Relaxed structures from a DFT study of these cases:
- the reaction C2H5S2* → C2H4S + S* + H* at a full inhibitor layer of 1,2-ethanedithiol (bound by ethanedithiol + NH2* → C2H5S2* + NH3; 3.4 per nm²) on amorphous Si3N4 with 4.3 NH2 and 4.3 NH per nm²
- the reaction C2H5S2* + H* → ethanedithiol at a full inhibitor layer of 1,2-ethanedithiol (bound by ethanedithiol + NH2* → C2H5S2* + NH3; 3.4 per nm²) on amorphous Si3N4 with 4.3 NH2 and 4.3 NH per nm²

They can include metastable forms and reference structures, such as a clean host or a free molecule. Learned potentials proposed many of the starting structures, and made any amorphous part.

A slab (C8H40N42S8Si31), relaxed in r2SCAN+rVV10 with the first 39 atoms held:
129
Lattice="10.7284 0 0 0.5929 10.8538 0 0 0 27.5" pbc="T T F"
H 2.188 4.547 6
H 5.754 2.33 6.18
H 10.494 4.261 6.169
H 3.997 7.335 6.398
H 6.981 8.052 6.417
H 3.483 2.948 6.589
H 6.258 10.457 6.727
H 5.228 4.859 6.786
Si 1.007 4.577 6.898
H 1.956 8.568 7.009
H 10.335 1.802 7.178
N 3.734 6.919 7.282
Si 5.192 1.868 7.478
N 3.711 2.662 7.536
N 8.811 6.255 7.483
H 2.967 10.382 7.474
N 5.474 0.144 7.553
H 8.732 0.884 7.605
H 11.187 8.916 7.608
N 0.959 6.191 7.706
Si 7.428 7.49 7.714
N 8.138 0.096 7.828
Si 4.791 5.75 7.882
Si 2.231 7.385 7.867
N 10.335 8.554 8.019
N 1.193 3.546 8.275
Si 10.277 6.88 8.401
N 3.258 10.443 8.433
Si 10.619 2.415 8.501
N 6.178 6.616 8.522
Si 6.697 0.455 8.707
N 6.376 2.136 8.839
Si 2.889 3.427 8.774
Si 9.291 9.658 8.783
Si 8.696 4.95 8.914
N 7.897 8.588 8.904
N 9.094 3.269 8.985
N 3.942 4.813 9.137
N 2.371 7.853 9.543
Si 2.257 0.798 9.612
N 0.541 1.148 9.566
Si 3.48 9.261 9.636
Si 7.489 3.031 9.849
N 9.797 5.956 9.777
N 7.274 4.742 9.896
N 3.075 2.267 10.001
N 4.982 8.653 10.04
Si 6.644 8.916 10.041
Si 6.425 6.202 10.219
N 7.105 10.53 10.343
N 9.648 10.541 10.308
Si 3.933 5.088 10.823
N 3.408 10.564 10.804
Si 10.524 0.285 10.907
Si 1.971 7.066 11.099
N 7.03 7.594 11.104
N 5.008 6.285 11.232
N 2.312 5.339 11.283
Si 10.034 5.764 11.439
N 7.758 2.469 11.487
Si 8.432 10.33 11.5
Si 3.661 2.45 11.618
N 4.654 3.791 11.621
Si 4.71 7.936 11.638
N 0.959 9.702 11.62
N 11.103 7.078 11.684
N 10.525 4.123 11.802
N 3.037 7.988 12.144
N 4.739 1.248 12.198
Si 4.362 10.695 12.245
N 10.485 1.378 12.283
Si 9.423 2.792 12.306
N 8.96 8.853 12.332
Si 1.437 4.26 12.363
Si 10.637 8.568 12.402
H 5.01 4.067 12.534
N 8.744 6.038 12.526
Si 6.441 1.734 12.563
N 2.235 2.718 12.596
Si 7.913 7.506 12.557
N 5.258 9.269 12.649
Si 2.128 9.348 12.842
N 7.399 0.366 12.898
H 8.561 5.269 13.17
Si 1.277 1.411 13.253
N 2.934 10.82 13.314
H 5.228 9.091 13.651
H 7.886 10.638 13.718
N 8.999 3.339 13.869
N 0.864 8.741 13.857
S 1.244 5.187 14.29
H 8.362 2.803 14.444
S 6.108 2.904 14.376
H 9.801 3.591 14.442
S 6.844 7.557 14.433
H 0.993 7.958 14.486
H 3.875 1.969 14.616
H 3.512 4.376 14.607
H 3.445 6.148 14.562
H 6.049 10.842 14.738
H 9.849 0.258 14.793
C 2.954 5.251 14.946
H 7.621 5.303 14.93
H 9.728 6.652 15.05
C 4.772 1.976 15.233
S 0.832 1.895 15.281
C 7.645 6.258 15.453
C 5.193 0.574 15.621
H 3.548 10.668 15.629
C 10.432 0.5 15.684
C 9.046 6.617 15.9
H 0.88 10.473 15.949
H 4.571 2.579 16.122
H 8.618 10.023 16.122
H 6.068 0.598 16.272
H 6.975 6.161 16.307
H 9.079 7.583 16.402
H 8.888 1.757 16.542
C 2.855 5.277 16.462
S 4.511 10.532 16.564
C 9.513 0.905 16.817
H 2.47 4.326 16.834
H 2.169 6.054 16.802
H 4.659 6.775 16.863
S 9.745 5.338 16.996
S 4.467 5.506 17.27
S 9.062 10.36 17.347
H 10.079 1.184 17.708
H 8.922 5.577 18.033

A slab (C8H40N42S8Si31), relaxed in r2SCAN+rVV10 with the first 39 atoms held:
129
Lattice="10.7284 0 0 0.5929 10.8538 0 0 0 27.5" pbc="T T F"
H 2.188 4.547 6
H 5.754 2.33 6.18
H 10.494 4.261 6.169
H 3.997 7.335 6.398
H 6.981 8.052 6.417
H 3.483 2.948 6.589
H 6.258 10.457 6.727
H 5.228 4.859 6.786
Si 1.007 4.577 6.898
H 1.956 8.568 7.009
H 10.335 1.802 7.178
N 3.734 6.919 7.282
Si 5.192 1.868 7.478
N 3.711 2.662 7.536
N 8.811 6.255 7.483
H 2.967 10.382 7.474
N 5.474 0.144 7.553
H 8.732 0.884 7.605
H 11.187 8.916 7.608
N 0.959 6.191 7.706
Si 7.428 7.49 7.714
N 8.138 0.096 7.828
Si 4.791 5.75 7.882
Si 2.231 7.385 7.867
N 10.335 8.554 8.019
N 1.193 3.546 8.275
Si 10.277 6.88 8.401
N 3.258 10.443 8.433
Si 10.619 2.415 8.501
N 6.178 6.616 8.522
Si 6.697 0.455 8.707
N 6.376 2.136 8.839
Si 2.889 3.427 8.774
Si 9.291 9.658 8.783
Si 8.696 4.95 8.914
N 7.897 8.588 8.904
N 9.094 3.269 8.985
N 3.942 4.813 9.137
N 2.371 7.853 9.543
Si 2.254 0.798 9.614
N 0.536 1.149 9.572
Si 3.48 9.26 9.637
Si 7.489 3.031 9.85
N 9.796 5.958 9.776
N 7.275 4.742 9.895
N 3.075 2.265 10
N 4.981 8.654 10.043
Si 6.644 8.914 10.041
Si 6.425 6.202 10.217
N 7.106 10.527 10.344
N 9.647 10.532 10.315
Si 3.936 5.088 10.822
N 3.4 10.562 10.808
Si 10.521 0.287 10.916
Si 1.974 7.064 11.097
N 7.035 7.589 11.099
N 5.008 6.286 11.23
N 2.315 5.34 11.279
Si 10.036 5.762 11.434
N 7.761 2.47 11.488
Si 8.428 10.314 11.506
Si 3.665 2.452 11.615
N 4.659 3.791 11.621
Si 4.71 7.935 11.642
N 0.95 9.703 11.631
N 11.107 7.073 11.685
N 10.531 4.121 11.788
N 3.034 7.987 12.144
N 4.738 1.246 12.193
Si 4.36 10.695 12.246
N 10.492 1.38 12.3
Si 9.428 2.797 12.305
N 8.954 8.838 12.348
Si 1.44 4.264 12.357
Si 10.632 8.56 12.402
H 5.006 4.065 12.538
N 8.752 6.03 12.527
Si 6.446 1.721 12.559
N 2.237 2.726 12.59
Si 7.902 7.487 12.562
N 5.255 9.271 12.647
Si 2.126 9.345 12.84
N 7.393 0.35 12.895
H 8.58 5.256 13.17
Si 1.29 1.419 13.265
N 2.928 10.817 13.32
H 5.239 9.092 13.65
H 7.945 10.662 13.75
N 9.016 3.356 13.863
N 0.864 8.721 13.865
S 1.232 5.22 14.281
S 6.117 2.862 14.383
H 9.82 3.623 14.427
S 6.763 7.472 14.392
H 1.028 7.89 14.426
H 8.377 2.839 14.454
H 3.628 5.581 14.526
H 3.909 1.878 14.619
H 9.263 0.664 14.689
H 6.1 10.759 14.727
H 7.487 5.18 14.769
H 3.123 3.969 15.089
C 2.868 5.027 15.083
C 4.809 1.892 15.231
S 1.011 1.986 15.307
H 9.545 6.545 15.273
C 7.436 6.079 15.377
H 9.786 9.1 15.421
C 5.242 0.491 15.608
H 1.242 10.457 15.603
H 3.596 10.614 15.614
C 9.449 0.545 15.756
C 0.21 0.507 16.026
C 8.77 6.382 16.026
H 4.596 2.477 16.126
H 6.664 5.908 16.13
H 6.124 0.506 16.248
H 8.98 1.385 16.274
S 9.187 9.899 16.322
C 2.733 5.56 16.5
H 2.578 6.641 16.494
S 4.554 10.457 16.549
H 8.716 7.265 16.661
S 9.383 4.975 17.014
H 1.878 5.11 17.006
H 0.43 0.535 17.093
S 4.224 5.296 17.51
H 3.996 4.001 17.785
H 8.46 5.07 17.987

A slab (C6H36N42S7Si31), relaxed in r2SCAN+rVV10 with the first 39 atoms held:
122
Lattice="10.7284 0 0 0.5929 10.8538 0 0 0 27.5" pbc="T T F"
H 2.188 4.547 6
H 5.754 2.33 6.18
H 10.494 4.261 6.169
H 3.997 7.335 6.398
H 6.981 8.052 6.417
H 3.483 2.948 6.589
H 6.258 10.457 6.727
H 5.228 4.859 6.786
Si 1.007 4.577 6.898
H 1.956 8.568 7.009
H 10.335 1.802 7.178
N 3.734 6.919 7.282
Si 5.192 1.868 7.478
N 3.711 2.662 7.536
N 8.811 6.255 7.483
H 2.967 10.382 7.474
N 5.474 0.144 7.553
H 8.732 0.884 7.605
H 11.187 8.916 7.608
N 0.959 6.191 7.706
Si 7.428 7.49 7.714
N 8.138 0.096 7.828
Si 4.791 5.75 7.882
Si 2.231 7.385 7.867
N 10.335 8.554 8.019
N 1.193 3.546 8.275
Si 10.277 6.88 8.401
N 3.258 10.443 8.433
Si 10.619 2.415 8.501
N 6.178 6.616 8.522
Si 6.697 0.455 8.707
N 6.376 2.136 8.839
Si 2.889 3.427 8.774
Si 9.291 9.658 8.783
Si 8.696 4.95 8.914
N 7.897 8.588 8.904
N 9.094 3.269 8.985
N 3.942 4.813 9.137
N 2.371 7.853 9.543
Si 2.271 0.797 9.613
N 0.553 1.158 9.57
Si 3.489 9.256 9.635
Si 7.483 3.042 9.835
N 9.79 5.96 9.783
N 7.274 4.745 9.89
N 3.08 2.269 10.004
N 4.986 8.637 10.003
Si 6.644 8.916 10.05
Si 6.425 6.213 10.228
N 7.109 10.537 10.334
N 9.652 10.576 10.293
Si 3.929 5.087 10.821
N 3.424 10.566 10.805
Si 10.539 0.271 10.889
Si 1.983 7.067 11.104
N 7.01 7.6 11.129
N 5.002 6.28 11.225
N 2.306 5.331 11.291
Si 10.01 5.794 11.444
N 7.778 2.497 11.49
Si 8.439 10.334 11.485
Si 3.657 2.457 11.622
N 4.654 3.792 11.621
Si 4.75 7.939 11.631
N 0.976 9.694 11.591
N 0.389 7.068 11.709
N 10.495 4.14 11.84
N 3.057 7.991 12.133
N 4.73 1.262 12.22
Si 9.447 2.767 12.193
N 10.49 1.375 12.282
N 8.969 8.868 12.274
Si 4.372 10.692 12.254
Si 1.435 4.272 12.386
Si 10.631 8.581 12.384
H 5.014 4.082 12.528
N 8.703 6.049 12.517
Si 6.426 1.73 12.556
N 2.221 2.723 12.595
Si 7.866 7.556 12.645
N 5.269 9.296 12.591
Si 2.14 9.338 12.827
N 7.4 0.376 12.891
Si 1.299 1.394 13.25
N 2.93 10.82 13.314
H 8.932 5.742 13.455
H 5.694 9.091 13.506
H 7.816 10.598 13.666
N 0.852 8.783 13.837
N 9.079 3.051 13.974
H 8.671 3.964 14.165
S 6.152 2.948 14.334
S 1.188 5.16 14.329
H 8.402 2.379 14.351
H 9.957 2.939 14.536
S 6.99 7.648 14.484
H 0.926 8.057 14.538
H 3.387 4.184 14.626
H 3.981 1.944 14.7
H 3.948 6.589 14.7
H 9.914 10.836 14.735
H 6.178 10.828 14.878
C 2.762 4.844 15.228
S 0.92 1.894 15.312
C 4.895 1.998 15.29
C 3.501 6.123 15.581
H 1.41 10.343 15.643
C 5.342 0.618 15.726
H 8.756 8.982 15.748
H 3.749 10.611 15.702
C 9.505 0.154 15.795
C 0.262 0.337 16.041
H 2.836 6.852 16.048
H 8.957 1.043 16.12
H 2.48 4.298 16.129
H 4.705 2.642 16.151
H 6.226 0.658 16.365
S 4.894 5.774 16.701
S 9.482 9.567 16.736
S 4.646 10.646 16.707
H 0.484 0.434 17.105
H 4.128 5.358 17.727

A molecule (C2H4S), relaxed in r2SCAN+rVV10:
7
C2H4S
C 0.09 0.684 -0.636
C 0.457 -0.415 0.015
S -0.383 -1.235 1.309
H -0.828 1.212 -0.411
H 0.717 1.082 -1.423
H 1.383 -0.925 -0.231
H -1.435 -0.402 1.377

A slab (C8H40N42S8Si31), relaxed in r2SCAN+rVV10 with the first 39 atoms held:
129
Lattice="10.7284 0 0 0.5929 10.8538 0 0 0 27.5" pbc="T T F"
H 2.188 4.547 6
H 5.754 2.33 6.18
H 10.494 4.261 6.169
H 3.997 7.335 6.398
H 6.981 8.052 6.417
H 3.483 2.948 6.589
H 6.258 10.457 6.727
H 5.228 4.859 6.786
Si 1.007 4.577 6.898
H 1.956 8.568 7.009
H 10.335 1.802 7.178
N 3.734 6.919 7.282
Si 5.192 1.868 7.478
N 3.711 2.662 7.536
N 8.811 6.255 7.483
H 2.967 10.382 7.474
N 5.474 0.144 7.553
H 8.732 0.884 7.605
H 11.187 8.916 7.608
N 0.959 6.191 7.706
Si 7.428 7.49 7.714
N 8.138 0.096 7.828
Si 4.791 5.75 7.882
Si 2.231 7.385 7.867
N 10.335 8.554 8.019
N 1.193 3.546 8.275
Si 10.277 6.88 8.401
N 3.258 10.443 8.433
Si 10.619 2.415 8.501
N 6.178 6.616 8.522
Si 6.697 0.455 8.707
N 6.376 2.136 8.839
Si 2.889 3.427 8.774
Si 9.291 9.658 8.783
Si 8.696 4.95 8.914
N 7.897 8.588 8.904
N 9.094 3.269 8.985
N 3.942 4.813 9.137
N 2.371 7.853 9.543
Si 2.257 0.798 9.614
N 0.54 1.149 9.57
Si 3.48 9.26 9.634
Si 7.489 3.031 9.85
N 9.796 5.956 9.776
N 7.275 4.742 9.896
N 3.079 2.264 9.999
N 4.981 8.65 10.03
Si 6.643 8.917 10.042
Si 6.425 6.202 10.218
N 7.108 10.53 10.343
N 9.651 10.536 10.313
Si 3.937 5.087 10.823
N 3.405 10.561 10.807
Si 10.527 0.284 10.912
Si 1.972 7.065 11.094
N 7.03 7.592 11.106
N 5.008 6.287 11.231
N 2.317 5.341 11.284
Si 10.036 5.762 11.437
N 7.761 2.466 11.486
Si 8.433 10.322 11.504
Si 3.668 2.452 11.614
N 4.663 3.791 11.618
Si 4.706 7.938 11.63
N 0.958 9.702 11.626
N 11.106 7.077 11.674
N 10.527 4.117 11.789
N 3.035 7.986 12.142
N 4.738 1.246 12.197
Si 4.361 10.695 12.247
N 10.499 1.376 12.294
Si 9.429 2.786 12.297
N 8.964 8.845 12.339
Si 1.437 4.261 12.353
Si 10.639 8.562 12.397
H 5.013 4.065 12.534
N 8.757 6.04 12.53
Si 6.444 1.723 12.563
N 2.239 2.727 12.582
Si 7.911 7.501 12.558
N 5.259 9.272 12.624
Si 2.13 9.346 12.84
N 7.394 0.352 12.897
H 8.557 5.278 13.177
Si 1.295 1.421 13.264
N 2.93 10.818 13.321
H 5.387 9.122 13.623
H 7.94 10.655 13.746
N 9.022 3.307 13.869
N 0.865 8.724 13.863
S 1.196 5.218 14.271
H 8.382 2.76 14.432
S 6.111 2.88 14.375
H 9.838 3.512 14.44
H 3.445 6.103 14.395
S 6.821 7.492 14.411
H 1.018 7.893 14.426
H 3.897 1.912 14.637
H 6.118 10.806 14.732
H 9.264 0.65 14.766
H 3.396 4.397 14.9
C 2.885 5.359 14.969
H 9.088 6.98 15.12
C 4.801 1.925 15.243
H 7.786 4.805 15.162
S 1.035 2.009 15.303
C 5.245 0.526 15.616
C 8.107 6.891 15.592
H 9.875 9.107 15.627
H 1.275 10.484 15.627
H 3.628 10.566 15.57
C 9.485 0.57 15.83
C 7.843 5.466 16.022
C 0.253 0.537 16.054
H 4.596 2.518 16.137
H 6.121 0.547 16.265
H 9.033 1.424 16.341
H 10.13 4.846 16.291
C 2.721 5.788 16.418
H 8.07 7.574 16.44
H 2.095 6.679 16.496
S 9.262 9.94 16.486
S 4.565 10.454 16.533
H 6.896 5.389 16.556
H 4.621 7.217 16.608
H 2.229 4.998 16.989
H 0.504 0.575 17.115
S 9.108 4.842 17.17
S 4.293 6.092 17.271

A slab (C6H34N42S6Si31), relaxed in r2SCAN+rVV10 with the first 39 atoms held:
119
Lattice="10.7284 0 0 0.5929 10.8538 0 0 0 27.5" pbc="T T F"
H 2.188 4.547 6
H 5.754 2.33 6.18
H 10.494 4.261 6.169
H 3.997 7.335 6.398
H 6.981 8.052 6.417
H 3.483 2.948 6.589
H 6.258 10.457 6.727
H 5.228 4.859 6.786
Si 1.007 4.577 6.898
H 1.956 8.568 7.009
H 10.335 1.802 7.178
N 3.734 6.919 7.282
Si 5.192 1.868 7.478
N 3.711 2.662 7.536
N 8.811 6.255 7.483
H 2.967 10.382 7.474
N 5.474 0.144 7.553
H 8.732 0.884 7.605
H 11.187 8.916 7.608
N 0.959 6.191 7.706
Si 7.428 7.49 7.714
N 8.138 0.096 7.828
Si 4.791 5.75 7.882
Si 2.231 7.385 7.867
N 10.335 8.554 8.019
N 1.193 3.546 8.275
Si 10.277 6.88 8.401
N 3.258 10.443 8.433
Si 10.619 2.415 8.501
N 6.178 6.616 8.522
Si 6.697 0.455 8.707
N 6.376 2.136 8.839
Si 2.889 3.427 8.774
Si 9.291 9.658 8.783
Si 8.696 4.95 8.914
N 7.897 8.588 8.904
N 9.094 3.269 8.985
N 3.942 4.813 9.137
N 2.371 7.853 9.543
Si 2.262 0.799 9.623
N 0.541 1.151 9.58
Si 3.472 9.263 9.639
Si 7.496 3.021 9.848
N 9.79 5.958 9.792
N 7.263 4.729 9.876
N 3.085 2.265 10.001
N 4.971 8.643 10.036
Si 6.62 8.931 10.007
Si 6.408 6.171 10.197
N 7.095 10.531 10.338
N 9.649 10.536 10.317
Si 3.935 5.081 10.825
N 3.427 10.563 10.815
Si 10.523 0.298 10.927
N 7.032 7.583 11.03
Si 1.964 7.052 11.093
N 5.014 6.284 11.235
N 2.319 5.335 11.288
N 7.773 2.45 11.469
Si 10.007 5.74 11.489
Si 8.417 10.369 11.495
Si 3.669 2.441 11.626
N 4.662 3.783 11.613
Si 4.691 7.931 11.637
N 0.966 9.71 11.627
N 11.101 7.074 11.687
N 10.558 4.111 11.792
N 3.03 7.981 12.139
N 4.757 1.249 12.219
Si 8.167 7.424 12.192
N 10.49 1.367 12.326
Si 9.461 2.804 12.342
Si 4.391 10.686 12.266
Si 1.448 4.256 12.388
Si 10.665 8.566 12.408
N 8.965 8.882 12.353
H 5.052 4.047 12.516
Si 6.473 1.76 12.575
N 2.241 2.702 12.596
N 8.736 5.977 12.578
N 5.289 9.24 12.639
Si 2.144 9.349 12.837
N 7.397 0.367 12.904
Si 1.3 1.407 13.299
N 2.956 10.8 13.333
H 3.702 5.574 13.504
H 5.352 9.027 13.634
H 7.934 10.66 13.745
N 9.141 3.279 13.925
N 0.881 8.722 13.864
H 8.882 4.256 14.021
S 1.465 5.198 14.339
S 6.196 2.937 14.377
H 1.027 7.881 14.416
C 3.281 5.421 14.497
H 9.349 0.408 14.57
H 3.937 2.032 14.637
H 8.673 2.701 14.6
H 5.502 0.042 14.72
H 3.713 4.514 14.921
H 3.15 7.523 14.947
C 4.845 2.031 15.24
C 3.621 6.628 15.35
S 5.443 6.863 15.303
S 1.006 1.894 15.356
H 9.859 8.852 15.5
C 5.267 0.624 15.612
H 1.305 10.341 15.646
C 9.467 0.346 15.651
H 3.636 10.695 15.658
C 0.21 0.379 16.02
H 5.436 8.032 15.987
H 8.943 1.194 16.099
H 4.652 2.623 16.137
H 6.165 0.635 16.23
S 9.174 9.726 16.257
H 3.306 6.49 16.384
S 4.611 10.574 16.583
H 0.351 0.434 17.1

A molecule (C2H6S2), relaxed in r2SCAN+rVV10:
10
C2H6S2
H -1.2 0.666 -2.083
S -1.128 1.589 -1.111
C 0.163 0.76 -0.129
C -0.309 -0.551 0.472
S 0.943 -1.323 1.547
H 0.422 1.468 0.658
H 1.053 0.616 -0.743
H -1.174 -0.385 1.114
H -0.609 -1.255 -0.304
H 1.837 -1.585 0.58
